Relaxed surfaces of Zr2InN (P63/mmc)

Miller indices refer to the conventional cell with roughly a = 3.2 Å, c = 14.7 Å. A slab's termination, or an adsorbate's site, needn't be the most stable one. Unless it was free, the lattice is the bulk crystal's, which may come from another functional.

A (10-10) slab (8 In, 8 N and 16 Zr atoms), relaxed in LDA:
32
Lattice="3.2387 0 0 0 14.6671 0 0 0 27.1541" pbc="T T F"
In 1.619 3.667 7.622
Zr 0 1.232 8.595
Zr 0 6.101 8.595
N 1.619 7.351 9.337
N 1.619 14.65 9.337
Zr 0 8.498 10.319
Zr 0 13.503 10.319
In 0 3.667 10.351
In 1.619 11 11.101
Zr 1.619 1.266 11.276
Zr 1.619 6.067 11.276
N 0 -0.001 12.18
N 0 7.335 12.18
Zr 1.619 8.561 13.116
Zr 1.619 13.44 13.116
In 1.619 3.667 13.204
In 0 11 13.95
Zr 0 1.227 14.038
Zr 0 6.106 14.038
N 1.619 0.001 14.974
N 1.619 7.332 14.974
Zr 0 8.6 15.878
Zr 0 13.401 15.878
In 0 3.667 16.053
Zr 1.619 1.165 16.835
Zr 1.619 6.169 16.835
In 1.619 11 16.803
N 0 0.017 17.817
N 0 7.316 17.817
Zr 1.619 8.566 18.559
Zr 1.619 13.435 18.559
In 0 11 19.532

A (0001) slab (2 In, 2 N and 4 Zr atoms), relaxed in LDA with the first 3 atoms held:
8
Lattice="3.2387 0 0 -1.6193 2.8048 0 0 0 27.2327" pbc="T T F"
N 0 0 11.167
Zr 1.619 0.935 12.399
In 0 1.87 14.834
In 1.619 0.935 7.474
Zr 0 1.87 9.926
Zr 1.619 0.935 17.275
N 0 0 18.484
Zr 0 1.87 19.695

A (10-11) slab (16 In, 16 N and 32 Zr atoms), relaxed in LDA:
64
Lattice="3.2387 0 0 0 29.8658 0 0 0 26.0195" pbc="T T F"
N 0 7.352 7.746
In 1.619 3.254 7.81
In 0 18.332 7.867
Zr 0 0.723 8.324
Zr 1.619 15.805 8.376
Zr 1.619 8.234 8.582
Zr 0 23.114 8.77
N 1.619 29.23 8.834
Zr 0 5.681 8.921
N 0 14.441 8.856
Zr 1.619 20.618 9.186
Zr 1.619 13.126 9.595
Zr 0 27.943 9.604
In 0 10.548 9.883
In 1.619 25.369 9.998
N 1.619 6.66 10.115
N 0 21.616 10.339
In 0 2.896 10.465
In 1.619 17.889 10.582
Zr 1.619 0.333 10.943
Zr 0 15.327 11.007
Zr 0 7.68 11.334
Zr 1.619 22.629 11.475
N 1.619 13.897 11.644
N 0 28.78 11.629
Zr 1.619 5.11 11.757
Zr 0 20.074 11.933
Zr 0 12.499 12.316
Zr 1.619 27.417 12.361
In 1.619 9.916 12.627
In 0 24.853 12.776
N 0 6.118 12.915
N 1.619 21.114 13.105
In 1.619 2.378 13.244
In 0 17.316 13.392
Zr 1.619 14.733 13.703
Zr 0 29.681 13.659
Zr 1.619 7.157 14.086
Zr 0 22.122 14.262
N 0 13.335 14.375
N 1.619 28.317 14.391
Zr 0 4.603 14.545
Zr 1.619 19.552 14.685
Zr 1.619 11.904 15.013
Zr 0 26.899 15.077
In 0 9.342 15.438
In 1.619 24.336 15.554
N 1.619 5.616 15.68
N 0 20.572 15.904
In 0 1.863 16.022
In 1.619 16.684 16.136
Zr 0 14.106 16.425
Zr 1.619 29.155 16.415
Zr 0 6.614 16.834
Zr 1.619 21.551 17.098
Zr 1.619 4.118 17.249
N 1.619 12.791 17.164
N 0 27.868 17.186
Zr 0 18.998 17.438
Zr 0 11.426 17.644
Zr 1.619 26.509 17.696
In 1.619 8.9 18.153
In 0 23.977 18.21
N 1.619 19.88 18.273

A (20-21) slab (16 In, 16 N and 32 Zr atoms), relaxed in LDA with the first 28 atoms held:
64
Lattice="3.2387 0 0 1.6193 29.4681 0 0 0 28.0305" pbc="T T F"
Zr 1.619 20.229 11.688
In 1.619 3.027 11.922
N 3.239 14.067 12.038
In 1.619 25.106 12.154
Zr 1.619 7.904 12.388
Zr 3.239 0.515 12.621
N 3.239 21.367 12.736
Zr 1.619 12.751 12.851
Zr 3.239 5.362 13.084
In 1.619 17.628 13.318
N 3.239 28.667 13.434
In 3.239 10.239 13.55
Zr 1.619 22.505 13.784
Zr 3.239 15.115 14.017
N 1.619 6.499 14.132
Zr 1.619 27.351 14.247
Zr 3.239 19.962 14.48
In 3.239 2.76 14.714
N 1.619 13.8 14.83
In 3.239 24.839 14.946
Zr 3.239 7.637 15.18
Zr 1.619 0.248 15.413
N 1.619 21.1 15.528
Zr 3.239 12.484 15.643
Zr 1.619 5.095 15.876
In 3.239 17.361 16.11
N 1.619 28.4 16.226
In 1.619 9.972 16.342
Zr 3.239 5.901 7.768
In 1.619 18.173 7.841
N 1.619 7.093 8.519
Zr 3.239 15.641 8.58
Zr 3.239 20.522 9.035
In 3.239 3.144 9.065
N 1.619 14.324 9.199
Zr 3.239 8.129 9.608
N 1.619 21.7 9.897
Zr 1.619 0.728 9.964
Zr 3.239 13.089 10.069
Zr 1.619 5.592 10.298
In 3.239 17.909 10.535
N 1.619 28.872 10.587
In 1.619 10.53 10.653
Zr 3.239 22.733 11.001
N 3.239 6.773 11.348
Zr 1.619 15.41 11.254
Zr 3.239 27.654 11.468
Zr 3.239 22.261 16.554
Zr 1.619 14.808 16.795
N 3.239 6.197 16.944
Zr 3.239 27.06 17.016
Zr 1.619 19.743 17.259
In 1.619 2.469 17.508
N 3.239 13.582 17.684
In 1.619 24.566 17.73
Zr 1.619 7.335 17.836
Zr 1.619 29.366 18.194
Zr 1.619 12.259 18.301
N 3.239 20.784 18.353
In 3.239 9.705 19.022
N 3.239 28.141 19.085
Zr 1.619 21.959 19.216
Zr 1.619 26.823 19.694
In 3.239 24.294 20.431
